Relaxed crystal structures

VReB (Cmcm), relaxed in r2SCAN:
{"group": "Cmcm", "cell": {"a": 3.035, "b": 14.369, "c": 2.995}, "sites": [["V", "4c", 0, 0.0814, 0.25], ["Re", "4c", 0, 0.3054, 0.25], ["B", "4c", 0, 0.4655, 0.25]]}

Re7B3 (P63mc), relaxed in r2SCAN:
{"group": "P6_3mc", "cell": {"a": 7.501, "c": 4.888}, "sites": [["Re", "2b", "1/3", "2/3", 0.068], ["Re", "6c", 0.1227, 0.8773, 0.2344], ["Re", "6c", 0.5456, 0.4544, 0.0312], ["B", "6c", 0.8102, 0.1898, 0.3228]]}

Re4BC (P-6m2), relaxed in r2SCAN:
{"group": "P-6m2", "cell": {"a": 2.848, "c": 10.023}, "sites": [["C", "1c", "1/3", "2/3", 0], ["Re", "2i", "2/3", "1/3", 0.1388], ["Re", "2h", "1/3", "2/3", 0.3527], ["B", "1f", "2/3", "1/3", 0.5]]}

Re6BC2 (P63/mmc), relaxed in r2SCAN:
{"group": "P6_3/mmc", "cell": {"a": 2.847, "c": 29.904}, "sites": [["B", "2c", "1/3", "2/3", 0.25], ["Re", "4f", "1/3", "2/3", 0.7007], ["Re", "4f", "1/3", "2/3", 0.1287], ["C", "4f", "1/3", "2/3", 0.5828], ["Re", "4f", "1/3", "2/3", 0.0355]]}

Re3N (P-6m2), no spin, relaxed in r2SCAN:
{"group": "P-6m2", "cell": {"a": 2.813, "c": 7.131}, "sites": [["N", "1e", "2/3", "1/3", 0], ["Re", "2h", "1/3", "2/3", 0.1986], ["Re", "1f", "2/3", "1/3", 0.5]]}

Re5BC2 (P3m1), relaxed in r2SCAN:
{"group": "P3m1", "cell": {"a": 2.855, "c": 12.775}, "sites": [["Re", "1b", "1/3", "2/3", 0], ["C", "1c", "2/3", "1/3", 0.1101], ["Re", "1b", "1/3", "2/3", 0.2195], ["B", "1c", "2/3", "1/3", 0.3341], ["Re", "1b", "1/3", "2/3", 0.4487], ["Re", "1c", "2/3", "1/3", 0.6162], ["C", "1b", "1/3", "2/3", 0.7242], ["Re", "1c", "2/3", "1/3", 0.8342]]}

Re6BC3 (P-6m2), relaxed in r2SCAN:
{"group": "P-6m2", "cell": {"a": 2.861, "c": 15.516}, "sites": [["B", "1e", "2/3", "1/3", 0], ["Re", "2h", "1/3", "2/3", 0.0936], ["C", "2i", "2/3", "1/3", 0.1834], ["Re", "2h", "1/3", "2/3", 0.2738], ["Re", "2i", "2/3", "1/3", 0.4104], ["C", "1d", "1/3", "2/3", 0.5]]}
